Relaxed structures from a DFT study of the asymmetric 46.4° grain boundary (12 -11 5)/(16 -3 -5) (Σ29) in CsCl-type NiAl

They can include metastable forms and reference structures, such as a clean host or a free molecule. Learned potentials proposed many of the starting structures, and made any amorphous part.

A form of the boundary (179 Al and 179 Ni atoms), relaxed in r2SCAN:
358
Lattice="8.5913 0 -0.0006 -3.8183 16.256 -0.0038 -3.4128 -6.0885 30.7725" pbc="T T T"
Ni 4.296 0 0
Al -1.909 8.128 0
Ni 1.422 2.904 0.085
Ni -1.369 5.734 0.227
Al 3.769 10.96 0.283
Al 0.959 13.851 0.358
Al 1.917 0.474 0.493
Al 7.636 3.314 0.584
Ni 4.273 8.578 0.552
Al 4.819 6.169 0.743
Ni 1.37 11.441 0.76
Ni -1.404 14.327 0.849
Ni 8.094 0.894 0.98
Ni 5.26 3.722 1.13
Al 1.875 9.024 1.077
Al -0.997 11.883 1.244
Ni 2.431 6.612 1.258
Al 4.802 14.753 1.357
Al 5.715 1.318 1.536
Al 2.876 4.194 1.614
Ni -0.521 9.478 1.622
Al 0.035 7.092 1.788
Ni 5.207 12.302 1.767
Ni 2.419 15.16 1.855
Ni 3.347 1.798 2.036
Ni 0.497 4.683 2.043
Al 5.682 9.903 2.168
Ni 6.251 7.521 2.291
Al 2.829 12.748 2.266
Al 0.969 2.276 2.407
Al 0.038 15.664 2.373
Al 6.685 5.099 2.582
Ni 3.27 10.367 2.653
Ni 0.458 13.226 2.712
Ni 1.492 -0.1 2.856
Ni 7.167 2.705 2.93
Al 3.814 7.987 2.869
Ni 4.301 5.549 3.028
Al 0.895 10.811 3.132
Al -1.914 13.691 3.196
Al 7.632 0.302 3.332
Al 4.775 3.119 3.509
Ni 1.406 8.445 3.479
Al 1.912 6.007 3.597
Ni -1.481 11.288 3.633
Ni 4.294 14.132 3.654
Ni 2.372 3.55 4.025
Ni -0.45 6.425 4.047
Al -1.013 8.867 4.023
Ni 5.249 0.709 4.064
Al 4.724 11.654 4.142
Al 1.9 14.56 4.192
Al -0.024 4.068 4.369
Al 2.925 1.187 4.494
Al 5.739 6.915 4.525
Ni 0.527 1.726 4.693
Ni 2.308 12.105 4.665
Ni -0.44 14.995 4.669
Ni 5.209 9.25 4.775
Ni 6.139 4.519 4.957
Al 0.971 -0.714 5.105
Ni 3.259 7.377 5.107
Al 2.849 9.74 5.131
Al -0.045 12.58 5.133
Al 6.76 2.15 5.321
Al 3.76 5.005 5.331
Ni 0.481 10.189 5.51
Ni -2.491 13.132 5.497
Ni 7.123 -0.322 5.644
Al 0.837 7.805 5.783
Ni 1.356 5.347 5.887
Al 3.743 13.535 5.945
Ni 4.496 2.658 5.952
Al -1.843 10.74 6.025
Al -1.085 5.815 6.314
Al 2.166 2.935 6.533
Ni 4.438 11.159 6.545
Ni 1.366 13.996 6.469
Al 4.691 0.297 6.637
Ni -0.238 3.479 6.685
Ni 5.102 6.586 6.682
Ni -1.467 8.376 6.707
Al 0.121 1.12 6.909
Al -1.068 14.411 6.893
Al 2.036 11.519 7.064
Ni 0.384 -1.279 7.306
Al 2.738 6.742 7.336
Al 4.555 8.823 7.421
Ni 2.348 0.501 7.745
Al 4.65 4.52 7.698
Ni 1.938 9.085 7.712
Ni 0.342 6.721 7.902
Ni -0.11 10.689 7.885
Al 6.665 -1.091 7.973
Al 6.479 2.497 8.059
Ni 2.044 4.594 8.314
Al -3.962 12.846 8.307
Ni 3.933 2.399 8.494
Al -2.106 6.712 8.542
Ni 4.206 -1.305 8.596
Al -2.341 10.725 8.652
Al -0.333 4.56 8.879
Ni -0.252 0.496 9
Ni 2.113 12.944 8.95
Al -0.27 8.659 9.104
Ni 3.834 10.65 9.051
Ni 4.167 6.464 9.183
Al 1.679 -1.385 9.26
Al 1.494 2.359 9.295
Ni 5.85 0.607 9.406
Al -0.308 12.712 9.37
Ni 5.944 4.501 9.717
Al 1.705 6.538 9.809
Ni -2.767 8.625 9.833
Al 1.544 10.611 9.826
Ni -0.642 -1.692 9.942
Al 3.524 0.499 9.988
Ni -0.874 2.525 10.195
Al 3.512 4.377 10.234
Al 3.45 8.558 10.335
Ni -2.619 12.624 10.321
Ni -0.648 6.534 10.432
Al 5.541 -1.568 10.548
Ni -0.816 10.572 10.588
Al 5.372 2.431 10.808
Ni 1.238 0.395 10.855
Ni 1.141 4.341 10.879
Al 3.514 12.483 10.883
Ni 3.153 -1.699 11.143
Al -3.073 6.476 11.132
Ni 1.106 8.495 11.237
Al -1.19 0.346 11.318
Al -3.229 10.48 11.324
Ni 2.999 2.345 11.467
Ni 1.114 12.483 11.502
Al -1.209 4.398 11.653
Ni 3.139 6.431 11.719
Al 0.757 -1.746 11.88
Al -1.273 8.455 11.855
Ni 2.96 10.383 11.945
Ni 5.014 0.309 12.018
Al 0.655 2.312 12.168
Ni 4.963 4.334 12.272
Al -1.222 12.427 12.26
Al 0.724 6.335 12.425
Ni 6.969 -1.817 12.488
Ni -3.665 8.393 12.545
Al 2.66 0.222 12.716
Al 0.615 10.384 12.7
Ni -1.727 2.256 12.833
Al 2.589 4.274 12.932
Ni -3.638 12.358 12.898
Al 4.56 -1.861 13.146
Ni -1.658 6.313 13.096
Al 2.558 8.311 13.232
Ni 0.261 0.176 13.375
Ni -1.794 10.32 13.384
Al 4.492 2.207 13.491
Ni 0.225 4.226 13.631
Al 2.558 12.305 13.568
Ni 2.192 -1.917 13.834
Al 4.51 6.245 13.774
Ni 0.163 8.253 13.905
Al -2.123 0.111 14.002
Al -4.177 10.262 14.063
Ni 2.114 2.149 14.194
Al -2.18 4.171 14.304
Ni 0.176 12.274 14.264
Ni 2.128 6.169 14.431
Al -0.233 -1.972 14.495
Al -2.225 8.196 14.584
Ni 4.105 0.06 14.668
Al -0.257 2.094 14.844
Ni 2.018 10.209 14.768
Al -2.227 12.219 14.933
Ni 4.024 4.109 14.955
Al -0.276 6.115 15.121
Ni 5.978 -2.017 15.154
Ni 3.988 8.131 15.277
Al 1.71 0.004 15.364
Al -0.352 10.155 15.406
Ni -2.63 2.028 15.494
Al 1.634 4.045 15.65
Ni -4.62 12.176 15.616
Al 3.585 -2.059 15.837
Ni -2.666 6.051 15.816
Al 1.615 8.066 15.927
Ni -0.66 -0.05 16.003
Ni -2.747 10.1 16.103
Al 3.583 1.963 16.187
Ni -0.77 3.991 16.34
Al 1.591 12.131 16.276
Ni 1.182 -2.115 16.507
Al 3.538 5.989 16.467
Ni -0.756 8.01 16.577
Al 5.535 -0.102 16.707
Al 3.481 10.049 16.769
Ni 1.195 1.906 16.866
Ni -0.834 12.077 16.936
Al -3.152 3.915 16.997
Ni 1.133 5.934 17.14
Al -1.2 -2.146 17.203
Al -3.134 7.952 17.28
Ni 3.152 -0.16 17.387
Ni 1.097 9.983 17.396
Al -1.2 1.849 17.539
Al -3.202 12.021 17.624
Ni 3.016 3.847 17.674
Al -1.231 5.885 17.838
Ni 4.996 -2.198 17.873
Ni 3.085 7.904 17.938
Al 0.743 -0.224 18.071
Al -1.302 9.938 18.054
Ni 5.023 1.767 18.226
Al 0.634 3.824 18.346
Ni -5.611 11.977 18.283
Al 2.58 -2.268 18.511
Ni -3.605 5.826 18.499
Al 0.703 7.847 18.603
Ni -1.602 -0.223 18.826
Ni -3.656 9.851 18.753
Al 2.631 1.705 18.916
Al 0.601 11.906 18.891
Ni -1.781 3.729 19.052
Al 2.567 5.762 19.117
Ni 0.244 -2.323 19.269
Ni -1.641 7.815 19.304
Al 4.587 -0.32 19.447
Ni 0.252 1.665 19.533
Al 2.548 9.813 19.453
Al 4.431 3.684 19.639
Ni -1.795 11.858 19.628
Al -2.156 -2.324 19.887
Ni 0.217 5.819 19.892
Ni 0.12 9.764 19.916
Al -4.014 7.729 19.963
Ni 2.174 -0.412 20.182
Al -4.183 11.728 20.223
Ni 2.006 3.626 20.338
Ni 3.977 -2.464 20.449
Al -2.092 1.602 20.436
Al -2.154 5.782 20.537
Ni 2.232 7.634 20.575
Al -2.166 9.661 20.783
Ni 2 11.852 20.828
Al -0.186 -0.452 20.944
Ni 4.125 1.534 20.937
Al -0.347 3.621 20.961
Ni -4.586 5.658 21.054
Al 1.666 -2.552 21.401
Ni -4.492 9.553 21.365
Al -0.136 7.8 21.476
Al -0.321 11.545 21.511
Ni -2.809 3.696 21.588
Ni -2.476 -0.49 21.72
Al 1.628 1.5 21.666
Ni -0.755 -2.785 21.82
Ni 1.61 9.664 21.771
Al 1.691 5.6 21.892
Al 3.699 -0.565 22.119
Al 3.464 3.448 22.229
Ni -2.848 11.465 22.174
Ni -2.575 7.761 22.276
Al 5.32 -2.686 22.463
Ni -0.686 5.566 22.457
Al -5.121 7.663 22.712
Al -5.308 11.251 22.798
Ni 1.468 -0.529 22.885
Ni 1.016 3.438 22.868
Ni -0.99 9.658 23.025
Ni -0.58 1.075 23.058
Al -3.292 5.64 23.072
Al -3.197 1.337 23.349
Al -1.38 3.418 23.434
Ni 0.974 11.438 23.465
Al -0.678 -1.359 23.707
Al 2.426 -4.252 23.878
Al 1.237 9.04 23.861
Ni 2.825 1.784 24.064
Ni -3.744 3.573 24.089
Ni 1.596 6.68 24.085
Al -3.333 9.862 24.134
Ni -3.08 -0.999 24.226
Al -0.808 7.225 24.237
Ni -0.008 -3.836 24.301
Al 2.443 4.345 24.457
Al 3.201 -0.58 24.746
Al -2.385 -3.375 24.826
Ni -3.138 7.502 24.819
Ni 0.002 4.813 24.884
Al 0.521 2.355 24.987
Ni -5.765 10.481 25.127
Ni 3.849 -2.972 25.274
Ni 0.877 -0.029 25.261
Al -2.402 5.155 25.44
Al -5.402 8.01 25.449
Al 1.403 -2.42 25.637
Al -1.491 0.42 25.64
Ni -1.901 2.783 25.664
Al 0.387 10.874 25.666
Ni -4.781 5.641 25.813
Ni -3.851 0.91 25.996
Ni 1.798 -4.835 26.102
Ni -0.95 -1.946 26.105
Ni 0.831 8.433 26.077
Al -4.381 3.244 26.246
Al -1.567 8.973 26.277
Al 1.382 6.092 26.402
Al -0.542 -4.4 26.579
Al -3.366 -1.495 26.628
Al 2.371 1.293 26.748
Ni 1.808 3.735 26.724
Ni -1.014 6.61 26.746
Ni -3.891 9.451 26.707
Ni -2.936 -3.972 27.117
Ni 2.839 -1.129 27.138
Al -0.554 4.153 27.174
Ni -0.048 1.715 27.292
Al -3.417 7.04 27.262
Al -6.274 9.857 27.439
Al 3.272 -3.531 27.574
Al 0.463 -0.651 27.639
Ni -2.943 4.611 27.742
Ni -5.809 7.455 27.841
Al -2.456 2.173 27.902
Ni -0.134 10.259 27.914
Ni 0.9 -3.066 28.059
Ni -1.912 -0.207 28.117
Al -5.327 5.06 28.189
Al 1.32 -5.504 28.398
Al 0.389 7.883 28.364
Al -1.471 -2.589 28.505
Ni -4.893 2.639 28.48
Al -4.324 0.257 28.603
Ni 0.861 5.477 28.728
Ni -1.989 8.362 28.735
Ni -1.061 -5 28.916
Ni -3.849 -2.142 29.004
Al 1.323 3.068 28.983
Ni 1.879 0.682 29.149
Al -1.518 5.966 29.157
Al -4.357 8.842 29.234
Al -3.444 -4.594 29.414
Al 2.355 -1.723 29.527
Ni -1.073 3.548 29.513
Ni -3.902 6.438 29.641
Al -0.517 1.135 29.694
Ni -6.736 9.266 29.79
Ni 2.762 -4.167 29.922
Ni -0.012 -1.282 30.011
Al -3.461 3.991 30.028
Ni -2.915 1.582 30.218
Al -6.278 6.846 30.187
Al -0.559 9.686 30.278
Al 0.399 -3.692 30.413
Al -2.411 -0.801 30.488
Ni 2.727 4.426 30.544
Ni -0.064 7.256 30.686

A form of the boundary (184 Al and 184 Ni atoms), relaxed in r2SCAN:
368
Lattice="8.5913 0 -0.0054 -3.8183 16.256 0.0062 3.0128 3.2425 31.5979" pbc="T T T"
Ni 4.296 0 0
Al -1.909 8.128 0
Al 3.85 10.994 0.107
Ni 1.36 2.863 0.244
Al 0.996 13.846 0.268
Ni 7.13 5.708 0.406
Al 1.903 0.453 0.546
Ni 4.285 8.58 0.478
Ni 1.467 11.428 0.63
Al 7.568 3.293 0.735
Ni -1.381 14.301 0.807
Al 4.758 6.173 0.863
Ni 8.074 0.892 1.034
Al 1.917 9.02 1.018
Al -0.916 11.881 1.128
Ni 5.187 3.74 1.263
Al 4.816 14.766 1.302
Ni 2.374 6.611 1.372
Ni -0.45 9.462 1.503
Al 5.684 1.333 1.59
Ni 5.292 12.363 1.595
Al 2.812 4.188 1.757
Ni 2.422 15.199 1.774
Al 0.001 7.07 1.875
Al 5.775 9.952 1.926
Ni 3.308 1.8 2.104
Al 2.894 12.795 2.09
Ni 0.422 4.652 2.218
Ni 6.23 7.551 2.37
Ni 3.401 10.402 2.436
Al 0.028 15.663 2.358
Al 0.914 2.239 2.557
Ni 0.502 13.232 2.618
Al 6.62 5.088 2.739
Al 3.816 7.978 2.835
Ni -2.356 16.117 2.909
Al 0.986 10.806 2.979
Ni 7.098 2.67 3.093
Ni 4.239 5.57 3.199
Al -1.873 13.673 3.154
Al 3.789 16.54 3.393
Ni 1.423 8.37 3.468
Ni -1.388 11.237 3.534
Al 4.714 3.113 3.629
Ni 4.322 14.13 3.588
Al 1.858 5.955 3.742
Al -0.921 8.857 3.941
Al 4.815 11.74 3.953
Ni 5.22 0.718 4.133
Al 1.927 14.597 4.098
Ni 2.299 3.509 4.192
Ni -0.489 6.399 4.192
Ni 5.325 9.399 4.21
Ni 2.406 12.208 4.417
Al 2.876 1.155 4.533
Al -0.09 4.016 4.554
Al 5.721 6.93 4.655
Al 2.971 9.822 4.741
Ni -0.447 15.017 4.653
Ni 0.466 1.648 4.866
Al 0.022 12.603 4.958
Ni 6.087 4.493 5.105
Ni 3.275 7.335 5.157
Al -2.866 15.472 5.177
Ni 0.627 10.215 5.374
Al 6.71 2.105 5.5
Al 3.704 4.942 5.501
Ni 6.169 13.022 5.464
Ni 3.265 15.887 5.733
Al 0.757 7.739 5.911
Al 3.819 13.524 5.875
Ni 4.416 2.563 6.039
Ni 1.299 5.268 6.08
Al -1.704 10.665 6.066
Al 4.921 8.782 6.447
Ni 4.47 11.159 6.399
Ni 1.391 14.071 6.352
Al 7.451 5.776 6.507
Al 2.11 2.77 6.696
Al 2.161 11.628 6.772
Al 0.748 16.48 6.811
Ni 8.313 3.371 6.897
Ni 5.073 6.389 6.877
Ni 2.554 9.093 6.892
Al -1.08 14.352 6.896
Al 8.663 0.966 7.099
Ni 0.032 12.188 7.342
Ni 7.095 8.224 7.407
Ni 5.111 14.769 7.4
Al 2.719 6.657 7.534
Al 0.38 9.84 7.791
Al 4.536 4.261 7.894
Ni 6.336 12.349 7.891
Ni -1.596 16.463 8.042
Al 2.761 14.945 8.068
Ni 0.281 6.455 8.193
Al 6.415 2.188 8.301
Ni 1.918 4.368 8.508
Al 4.212 12.676 8.49
Ni 3.881 2.074 8.622
Ni 4.445 8.218 8.594
Ni 0.351 14.549 8.709
Al 3.353 10.256 8.779
Al 6.305 6.381 8.879
Al 6.175 10.126 8.894
Al 8.133 4.25 9.149
Ni 1.884 8.337 9.134
Ni 1.906 12.388 9.167
Ni 4.431 16.434 9.164
Al 6.314 14.447 9.402
Al 1.41 2.062 9.523
Ni 3.969 6.01 9.509
Al -0.434 8.234 9.696
Al -0.5 12.268 9.719
Ni 1.963 16.477 9.657
Ni 5.8 4.11 9.962
Al 1.584 6.143 10.166
Ni 3.89 14.27 10.18
Al -0.391 16.371 10.173
Ni 7.619 2.153 10.456
Al 3.36 3.95 10.492
Ni 5.905 8.177 10.493
Al 1.351 10.241 10.493
Ni 5.766 12.209 10.478
Ni 7.766 6.094 10.798
Al 1.529 14.274 10.754
Al 3.479 8.126 10.913
Ni 5.892 16.261 11.035
Al 5.248 2.038 11.062
Ni -1.025 10.191 11.111
Ni 0.985 3.968 11.159
Al 3.348 12.11 11.171
Ni -0.86 14.191 11.359
Al 5.368 6.026 11.491
Ni 1.103 8.075 11.646
Al 3.445 16.235 11.572
Al 5.234 10.123 11.733
Ni 2.865 1.937 11.752
Ni 0.92 12.142 11.846
Al 7.224 3.979 11.961
Ni 3.001 5.942 12.117
Al 5.338 14.121 12.086
Ni 1.033 16.171 12.255
Al 9.109 1.909 12.433
Al 7.3 8.021 12.358
Ni 2.887 10.026 12.486
Ni 4.804 3.898 12.582
Al 7.17 12.082 12.563
Ni 2.942 14.067 12.745
Al 0.597 5.91 12.783
Ni 4.884 7.984 12.97
Al -1.339 16.078 12.959
Ni 6.719 1.852 13.115
Al 0.502 10 13.115
Ni 4.78 12.001 13.21
Al 2.432 3.841 13.252
Al 0.532 14.022 13.415
Ni 6.805 5.883 13.477
Al 2.506 7.88 13.629
Ni 4.855 16.03 13.628
Al 4.34 1.795 13.78
Ni 6.713 9.955 13.796
Al 2.401 11.951 13.917
Ni 8.653 3.804 13.963
Al 4.404 5.82 14.134
Ni 6.726 13.951 14.111
Ni 0.143 7.835 14.294
Al 2.461 15.972 14.275
Ni 1.955 1.736 14.474
Al 4.349 9.882 14.469
Al 6.259 3.755 14.628
Ni 0.008 11.902 14.59
Ni 2.015 5.752 14.789
Al 4.336 13.895 14.777
Ni 0.083 15.919 14.943
Al 6.321 7.793 14.985
Al 8.167 1.681 15.129
Ni 1.962 9.805 15.118
Ni 3.865 3.701 15.292
Al 6.214 11.842 15.28
Ni 1.946 13.845 15.435
Al 8.209 5.714 15.481
Ni 3.95 7.727 15.624
Al 6.276 15.86 15.63
Ni 5.792 1.625 15.8
Al 8.179 9.753 15.794
Al 1.49 3.646 15.969
Ni 3.816 11.779 15.975
Al -0.443 13.792 16.118
Ni 5.82 5.661 16.164
Al 1.552 7.663 16.319
Ni 3.901 15.805 16.307
Ni 5.804 9.7 16.481
Al -0.401 17.825 16.47
Al 1.445 11.713 16.614
Ni 7.683 3.587 16.656
Al 3.43 5.611 16.822
Ni 5.751 13.754 16.81
Ni 7.758 7.604 17.009
Al 1.507 15.751 16.971
Al 3.417 9.624 17.13
Ni 5.811 17.77 17.125
Al 5.305 3.534 17.324
Ni 7.623 11.671 17.305
Ni 1.04 5.555 17.488
Al 3.362 13.686 17.465
Ni -0.887 15.702 17.636
Al 5.365 7.555 17.682
Ni 1.053 9.551 17.803
Al 3.426 17.711 17.819
Ni 2.911 3.476 17.971
Al 5.26 11.626 17.97
Ni 0.961 13.623 18.122
Al 7.234 5.484 18.184
Al 5.334 15.665 18.347
Ni 2.986 7.505 18.389
Al 7.264 9.506 18.484
Ni 1.047 17.654 18.484
Al 9.105 3.428 18.64
Ni 2.882 11.522 18.629
Al 7.169 13.596 18.816
Ni 4.824 5.439 18.854
Al 0.596 7.424 19.036
Ni 2.962 15.608 19.017
Ni 4.879 9.48 19.113
Al 0.466 11.485 19.241
Al -1.343 17.597 19.166
Ni 6.733 3.335 19.344
Al 2.428 5.385 19.513
Ni 4.764 13.564 19.482
Al 0.542 15.527 19.638
Ni 6.846 7.364 19.753
Ni 4.901 17.569 19.847
Al 2.532 9.383 19.867
Al 4.321 3.271 20.027
Ni 6.663 11.431 19.953
Al 2.398 13.48 20.108
Ni 8.626 5.315 20.24
Al 4.418 7.396 20.428
Ni 6.781 15.538 20.44
Ni 8.791 9.315 20.488
Al 2.518 17.467 20.537
Ni 1.874 3.245 20.564
Al 4.287 11.38 20.686
Al 6.237 5.232 20.845
Ni 0 13.412 20.801
Ni 2 7.297 21.121
Al 6.415 9.265 21.106
Ni 1.861 11.329 21.107
Al 4.406 15.556 21.107
Ni 0.147 17.353 21.143
Al 8.157 3.135 21.427
Ni 3.876 5.236 21.419
Al 6.182 13.363 21.433
Ni 1.966 15.396 21.637
Ni 5.802 3.029 21.942
Al 8.266 7.238 21.88
Al 8.2 11.272 21.903
Ni 3.797 13.496 22.09
Al 6.356 17.444 22.076
Al 10.043 5.059 22.192
Ni 3.335 3.072 22.435
Ni 5.86 7.117 22.432
Al -0.367 15.256 22.45
Ni 5.882 11.169 22.465
Al 1.591 9.38 22.705
Al 1.461 13.125 22.72
Al 4.413 9.25 22.821
Ni 7.415 4.957 22.89
Ni 3.321 11.288 23.005
Ni 3.885 17.432 22.977
Al 3.554 6.83 23.109
Ni 5.848 15.138 23.091
Al 1.351 17.318 23.298
Ni 7.485 13.051 23.406
Al 5.005 4.561 23.531
Ni 9.362 3.043 23.557
Ni 1.43 7.157 23.708
Al 3.23 15.245 23.705
Al 7.386 9.666 23.808
Al 5.047 12.849 24.065
Ni 2.655 4.737 24.199
Ni 0.671 11.282 24.192
Ni 7.734 7.318 24.257
Al -0.897 18.54 24.5
Al 8.846 5.154 24.703
Ni 5.212 10.412 24.707
Ni 2.693 13.117 24.722
Ni -0.547 16.135 24.702
Al 7.018 3.026 24.788
Al 5.605 7.878 24.828
Al 5.656 16.736 24.903
Al 0.315 13.73 25.092
Ni 6.375 5.435 25.247
Ni 3.296 8.347 25.2
Al 2.845 10.724 25.152
Al 9.47 8.841 25.533
Ni 6.467 14.238 25.519
Ni 3.35 16.943 25.56
Al 3.947 5.982 25.724
Al 7.009 11.767 25.688
Ni 4.501 3.619 25.866
Ni 10.188 6.484 26.129
Al 4.062 14.564 26.098
Al 1.056 17.4 26.099
Ni 7.139 9.291 26.225
Al 10.632 4.034 26.422
Ni 4.491 12.171 26.442
Ni 1.679 15.013 26.494
Al 7.744 6.903 26.641
Ni 7.3 17.858 26.733
Ni 8.213 4.489 26.946
Al 4.795 9.684 26.858
Al 2.045 12.576 26.944
Al 7.856 15.49 27.045
Al 4.89 18.351 27.066
Ni 5.359 7.298 27.182
Ni 2.441 10.107 27.389
Ni 8.255 13.107 27.407
Ni 5.467 15.997 27.407
Al 5.839 4.909 27.501
Ni 2.546 18.788 27.466
Al 2.951 7.766 27.646
Al 8.687 10.649 27.658
Al 5.908 13.551 27.857
Ni 3.444 5.376 28.011
Al 3.052 16.393 27.97
Ni 9.154 8.269 28.065
Ni 6.343 11.136 28.131
Al 3.977 2.966 28.206
Al 9.639 5.833 28.445
Ni 3.527 13.936 28.4
Ni 0.668 16.836 28.506
Al 6.78 8.7 28.62
Ni 10.122 3.389 28.69
Al 3.95 11.528 28.764
Al 1.146 14.418 28.86
Ni 7.264 6.274 28.981
Al 6.852 17.267 29.042
Al 7.738 3.843 29.241
Ni 4.365 9.104 29.163
Ni 1.536 11.955 29.229
Ni 7.344 14.854 29.381
Al 4.872 6.711 29.509
Ni 4.458 17.706 29.495
Al 1.991 9.554 29.673
Al 7.765 12.436 29.724
Ni 5.344 4.307 29.825
Al 4.954 15.318 29.842
Ni 2.474 7.143 30.004
Al 2.082 18.173 30.009
Ni 8.216 10.044 30.096
Ni 5.392 12.895 30.227
Al 2.95 4.74 30.297
Ni 2.579 15.766 30.336
Al 8.682 7.625 30.471
Al 5.849 10.486 30.581
Ni -0.308 18.613 30.566
Al 3.008 13.333 30.737
Ni 9.147 5.204 30.792
Al 0.198 16.213 30.864
Ni 6.299 8.078 30.969
Ni 3.481 10.926 31.121
Al 5.863 19.053 31.053
Ni 0.636 13.798 31.193
Al 6.77 5.66 31.331
Ni 6.406 16.643 31.355
Al 3.916 8.512 31.492
